Relaxed structures: amorphous Fe54Co20P17B9

A learned potential made each cell by melting and quenching, and DFT then relaxed it at 0 K.

A cell of the glass, with its volume free (9 B, 20 Co, 54 Fe and 17 P atoms), relaxed in r2SCAN:
100
Lattice="10.3195 0 0 0 10.3195 0 0 0 10.3195" pbc="T T T"
B 2.848 6.481 0.089
Fe 6.939 3.118 0.191
Co 6.504 0.27 0.332
B 0.901 3.595 0.334
Fe 1.124 8.089 0.323
P 6.142 8.373 0.266
Fe 2.581 2.435 0.555
Fe 9.201 3.879 0.864
Fe 5.171 6.335 0.962
Fe 0.947 5.634 1.07
Fe 0.125 1.734 1.33
Co 4.127 0.433 1.489
Fe 7.563 6.638 1.522
B 9.587 7.421 1.486
B 5.621 4.486 1.792
P 2.724 9.103 1.816
Fe 5.477 2.446 1.979
Fe 8.031 1.466 2.069
Fe 3.481 4.514 2.104
Fe 3.136 6.906 2.084
Co 7.562 9.058 2.075
Fe 9.814 9.774 2.16
Fe 1.161 3.446 2.469
Fe 5.082 8.529 2.488
P 3.322 2.292 2.632
P 6.14 0.306 2.737
Fe 0.958 7.654 2.703
Fe 1.763 0.644 2.789
Fe 9.54 5.495 2.91
Fe 7.234 4.319 3.035
P 9.229 3.163 3.069
P 1.66 5.498 3.234
Co 5.34 5.949 3.245
Fe 9.061 7.726 3.51
Fe 4.192 0.701 4.006
Co 4.964 3.635 4.005
Co 2.85 8.775 4.027
Co 6.835 7.59 4.073
Fe 10.122 1.445 4.209
Fe 6.817 1.983 4.191
Co 0.461 9.236 4.37
Fe 8.358 9.906 4.381
Fe 2.57 2.96 4.601
Fe 0.476 4.101 4.696
Fe 3.308 5.511 4.784
P 4.699 7.77 4.765
Co 6.066 9.79 4.861
P 8.302 6.16 4.973
Fe 0.723 6.641 4.984
Fe 8.391 3.849 5.234
Fe 2.073 0.539 5.262
Fe 6.164 5.398 5.555
Co 9.237 8.008 6.07
Fe 7.961 1.316 6.169
Fe 4.822 1.535 6.157
P 6.485 3.15 6.34
Fe 1.697 8.471 6.313
Co 3.952 9.39 6.276
Co 10.089 10.206 6.294
Fe 0.309 2.361 6.438
Co 4.336 3.949 6.382
B 2.207 6.416 6.382
Fe 6.863 7.902 6.518
Co 4.28 6.662 6.609
P 2.585 2.348 6.674
P 10.026 4.455 6.836
P 6.08 10.082 7.02
Co 1.987 4.532 7.075
Fe 8.23 5.806 7.291
Fe 0.313 6.545 7.499
B 6.002 6.307 7.59
Fe 1.728 0.545 7.691
P 9.42 1.14 7.934
Fe 8.427 3.195 7.942
Fe 8.072 9.628 7.99
B 8.784 7.671 8.127
B 3.847 4.617 8.198
Fe 6.078 4.381 8.253
Fe 2.542 6.955 8.313
Fe 5.233 8.266 8.287
P 2.91 9.077 8.314
Fe 6.535 1.695 8.364
Fe 0.276 8.816 8.384
Fe 4.477 0.277 8.589
Fe 3.563 2.567 8.576
Co 0.026 4.574 9.048
Co 4.571 6.152 9.11
Co 0.596 2.133 9.244
Fe 7.087 6.952 9.165
P 8.015 4.89 9.528
B 1.134 6.26 9.453
Co 2.433 4.653 9.643
Fe 9.477 6.636 9.884
Fe 8.547 1.253 10.009
Fe 2.308 0.186 10.097
P 4.93 1.769 10.187
Fe 8.641 8.825 10.198
Fe 4.691 4.066 10.268
Co 3.825 8.368 10.307
P 0.117 10.252 10.272

A cell of the glass, with its volume free (9 B, 20 Co, 54 Fe and 17 P atoms), relaxed in r2SCAN:
100
Lattice="10.3591 0 0 0 10.3591 0 0 0 10.3591" pbc="T T T"
B 9.524 2.111 0.263
Fe 8.453 3.934 0.301
Fe 4.462 9.546 0.583
Co 7.607 1.65 0.699
Fe 5.547 2.731 0.712
Co 0.425 3.727 0.74
Fe 9.005 8.202 0.712
Co 3.89 4.698 1.111
P 7.81 6.124 1.068
Fe 0.895 1.298 1.209
Fe 3.049 7.165 1.212
Fe 6.635 8.429 1.18
B 0.175 9.506 1.385
Co 3.471 1.351 1.472
P 2.254 3.142 1.721
Co 5.819 6.319 2.117
Fe 0.627 7.326 2.114
Fe 8.432 10.221 2.246
Fe 9.38 2.352 2.329
Fe 9.567 5.099 2.327
Fe 6.034 0.452 2.389
Fe 7.318 3.654 2.369
Fe 2.058 9.399 2.385
Fe 1.858 5.315 2.535
P 5.284 4.311 2.727
Fe 4.493 8.291 2.712
B 0.213 0.228 2.784
Co 8.21 7.132 2.948
P 3.939 0.205 3.245
B 2.548 7.395 3.207
P 6.792 8.688 3.427
Fe 3.493 3.334 3.546
Fe 1.985 1.345 3.574
Fe 9.727 8.787 3.631
P 7.66 1.694 3.691
Fe 0.666 3.399 3.701
Fe 3.942 5.94 3.715
B 0.966 10.043 4.293
Fe 9.7 1.083 4.441
Fe 0.102 6.011 4.37
Fe 6.007 2.962 4.456
P 8.217 5.734 4.545
Co 8.746 3.628 4.617
B 3.502 7.913 4.672
Co 1.478 8.166 4.652
Co 5.164 9.388 4.715
P 2.213 4.773 4.782
Fe 4.333 1.506 5.183
Fe 6.871 7.326 5.281
Fe 7.91 9.858 5.252
B 1.186 0.976 5.464
Fe 2.879 9.98 5.506
P 5.021 6.24 5.732
Fe 2.226 2.702 5.761
Fe 4.338 4.088 5.923
Co 2.74 6.464 6.026
Fe 7.611 1.861 6.136
Fe 6.771 4.628 6.131
Fe 0.063 9.71 6.151
Fe 0.563 4.527 6.347
P 0.434 7.324 6.307
B 5.679 2.472 6.525
Fe 5.794 0.198 6.703
Fe 4.508 8.262 6.706
Fe 10.183 1.943 6.761
P 8.804 3.735 6.893
Fe 8.847 6.225 6.862
P 7.456 8.238 7.211
Fe 1.948 0.845 7.432
Fe 1.913 8.628 7.616
Fe 3.916 2.338 7.732
Co 8.201 10.288 7.726
B 1.591 2.895 7.76
Co 2.631 4.545 7.754
Co 6.071 6.336 7.779
Co 6.004 3.591 8.226
Fe 1.096 6.375 8.214
Co 9.624 8.104 8.245
Fe 3.927 10.095 8.194
Co 3.711 6.618 8.298
P 0.144 10.142 8.316
Co 7.978 4.836 8.552
Fe 0.06 4.157 8.703
Fe 6.152 1.251 8.848
Fe 8.415 2.212 8.762
Fe 5.89 8.862 8.823
Fe 0.546 1.841 9.194
P 4.287 4.646 9.287
Fe 7.626 7.116 9.339
P 3.157 8.285 9.525
P 4.108 1.291 9.793
Fe 2.551 2.968 9.774
Fe 2.059 10.32 9.988
Co 9.812 6.086 10.11
Fe 9.498 0.035 10.186
Co 0.962 8.158 10.18
P 7.336 10.027 10.164
Co 6.294 4.932 10.32
Fe 1.816 5.468 10.305
Fe 5.051 6.934 10.268

A cell of the glass, with its volume free (9 B, 20 Co, 54 Fe and 17 P atoms), relaxed in r2SCAN:
100
Lattice="10.3281 0 0 0 10.3281 0 0 0 10.3281" pbc="T T T"
Fe 4.691 5.262 0.022
Co 1.794 9.268 0.003
Fe 8.506 2.368 0.079
Fe 6.78 3.95 0.169
Co 9.71 9.084 0.215
Fe 6.874 6.493 0.289
Co 7.453 0.055 0.471
B 7.754 8.383 0.455
P 2.909 0.797 0.56
Fe 2.957 7.008 0.599
B 9.418 0.637 0.811
Fe 4.47 2.929 0.83
B 6.699 1.964 0.954
Fe 9.172 6.913 0.953
Fe 5.723 8.607 0.982
Fe 2.002 2.834 1.185
Fe 0.759 5.258 1.183
Fe 5.233 0.583 1.426
Co 10.044 2.582 1.815
Co 8.829 4.753 1.819
Fe 0.893 7.992 1.793
P 5.685 4.799 1.92
Fe 3.22 9.108 1.869
Fe 0.795 0.34 2.087
Fe 3.348 4.869 2.154
Fe 8.988 9.033 2.436
Fe 8.244 1.076 2.474
Fe 7.18 7.284 2.535
Fe 7.289 3.215 2.625
Fe 3.242 1.223 2.736
P 4.919 7.755 2.907
P 1.827 6.32 2.998
B 2.883 3.101 3.145
Co 4.909 3.052 3.345
Fe 0.996 4.059 3.266
Fe 9.831 6.56 3.292
Fe 6.618 9.709 3.252
B 5.153 0.983 3.403
Fe 5.487 5.61 3.898
Co 4.185 9.593 3.991
P 2.032 10.202 4.056
Fe 9.836 2.083 4.22
P 7.735 5.954 4.229
Co 3.346 7.12 4.365
Fe 6.825 1.531 4.456
Fe 0.317 8.588 4.538
P 8.725 0.031 4.613
Co 9.326 4.487 4.557
Fe 8.221 8.175 4.642
Fe 3.164 4.547 4.717
Co 1.991 2.062 4.867
Fe 5.824 7.891 4.962
Fe 1.093 6.014 5.146
Fe 4.355 1.387 5.269
P 5.273 3.748 5.331
P 8.027 3.079 5.498
P 0.99 3.825 5.637
B 4.737 9.536 5.848
Co 9.239 6.522 6.029
Fe 6.693 9.931 6.019
Fe 0.635 0.289 6.113
Fe 7.132 4.946 6.084
Fe 2.76 9.151 6.058
Fe 4.915 5.862 6.23
P 2.804 6.762 6.476
Fe 8.64 1.324 6.576
B 2.754 1.309 6.716
Co 6.12 2.268 6.794
Co 7.161 7.403 6.806
Fe 9.012 9.127 6.79
Fe 3.529 3.316 6.853
Fe 0.727 7.695 7.001
Fe 9.584 4.147 7.061
Co 1.182 2.381 7.345
Fe 4.857 8.079 7.314
Fe 4.569 0.413 7.52
Fe 1.501 5.061 7.635
B 8.25 5.671 7.688
B 9.978 6.018 7.955
Co 2.201 0.052 8.13
P 6.996 0.546 8.056
Fe 7.508 3.58 8.197
Fe 3.7 5.668 8.28
P 9.557 2.341 8.417
Fe 6.303 5.821 8.402
Fe 2.717 8.035 8.487
P 5.119 3.655 8.64
P 0.357 9.229 8.575
Fe 8.707 7.544 8.744
Co 8.973 0.27 8.862
Co 6.647 8.811 8.907
Fe 3.133 2.137 8.992
Co 5.844 1.72 9.447
Co 0.626 3.729 9.505
P 4.868 7.417 9.52
Fe 0.754 6.864 9.603
Fe 8.893 5.078 9.675
Co 4.206 9.716 9.7
Fe 0.713 1.188 9.947
P 2.485 4.773 10.111

A cell of the glass, with its volume free (9 B, 20 Co, 54 Fe and 17 P atoms), relaxed in r2SCAN:
100
Lattice="10.3456 0 0 0 10.3456 0 0 0 10.3456" pbc="T T T"
P 4.522 1.984 0.165
Fe 5.906 4.178 0.234
P 2.88 7.482 0.193
Fe 3.078 9.979 0.191
Fe 0.672 8.219 0.273
Fe 6.603 7.396 0.387
Fe 8.416 3.63 0.514
Co 0.808 4.249 0.558
Fe 2.194 1.91 0.687
Co 5.707 10.234 0.94
Fe 8.343 9.11 1.227
Fe 0.403 0.09 1.307
Fe 8.475 1.233 1.415
P 0.687 6.258 1.427
Fe 4.555 7.818 1.51
P 0.065 2.514 1.556
Fe 8.336 6.413 1.72
Fe 6.345 2.313 1.757
P 5.192 5.677 1.8
Co 2.886 5.781 1.777
Fe 4.272 3.563 2.079
B 2.367 0.098 2.209
B 3.908 9.54 2.222
Fe 2.176 8.33 2.275
Fe 4.2 1.198 2.361
P 6.371 8.748 2.408
Co 7.049 4.453 2.705
Fe 9.865 4.709 2.698
Fe 10.092 7.986 2.747
B 9.254 10.044 2.939
Fe 1.775 1.839 3.053
B 7.821 2.501 3.166
Fe 7.027 0.457 3.329
P 2.522 4.209 3.322
Fe 9.681 1.664 3.509
Fe 6.277 6.771 3.475
Co 8.075 8.538 3.749
Co 0.846 9.949 3.731
Fe 1.32 6.173 3.835
Fe 3.77 7.433 3.906
Fe 5.882 2.741 4.128
Fe 4.624 5.033 4.075
P 8.549 6.14 4.14
Co 3.248 10.061 4.078
B 4.972 0.791 4.236
Fe 3.539 2.434 4.495
Co 0.79 3.486 4.458
Co 8.674 3.778 4.457
Co 5.529 9.142 4.601
P 1.799 8.265 4.735
Fe 7.877 1.706 5.244
Fe 9.364 10.177 5.22
Fe 1.423 1.16 5.541
B 9.907 2.327 5.549
Co 6.968 5.136 5.462
Fe 9.901 7.637 5.453
Fe 2.462 4.775 5.579
P 5.178 6.951 5.63
P 7.184 9.957 5.72
Fe 7.353 7.566 5.786
Co 10.154 5.246 5.925
Co 3.496 8.671 6.171
Fe 4.458 0.749 6.268
P 6.465 3.02 6.366
Fe 4.913 4.712 6.456
Co 1.752 6.794 6.527
P 3.076 2.712 6.603
Co 0.935 9.295 6.625
Co 8.69 3.408 6.831
Co 0.885 3.199 7.052
Fe 5.718 9.052 7.221
Fe 9.802 1.158 7.317
Fe 8.42 6.073 7.294
Fe 8.562 8.976 7.365
Fe 7.147 1.135 7.565
B 1.007 5.197 7.584
Fe 3.927 6.802 7.571
Fe 2.94 4.508 7.886
P 3.082 10.037 7.908
Fe 0.033 7.264 8.098
Fe 4.957 2.801 8.168
Co 6.321 6.868 8.289
Fe 7.046 4.072 8.408
Co 2.292 8.175 8.555
Fe 2.632 1.834 8.661
B 8.583 2.557 8.718
Fe 9.72 4.492 8.723
Fe 4.987 0.483 8.835
P 4.887 5.132 8.825
B 1.438 3.779 9.026
Fe 0.866 10.187 8.99
Co 6.984 9.429 9.302
Fe 4.756 8.459 9.432
Fe 8.813 0.593 9.509
Fe 0.154 2.221 9.53
Fe 1.643 5.94 9.474
P 9.209 8.74 9.498
P 8.004 5.737 9.735
Fe 6.808 1.871 9.81
Fe 3.295 4.043 10.219
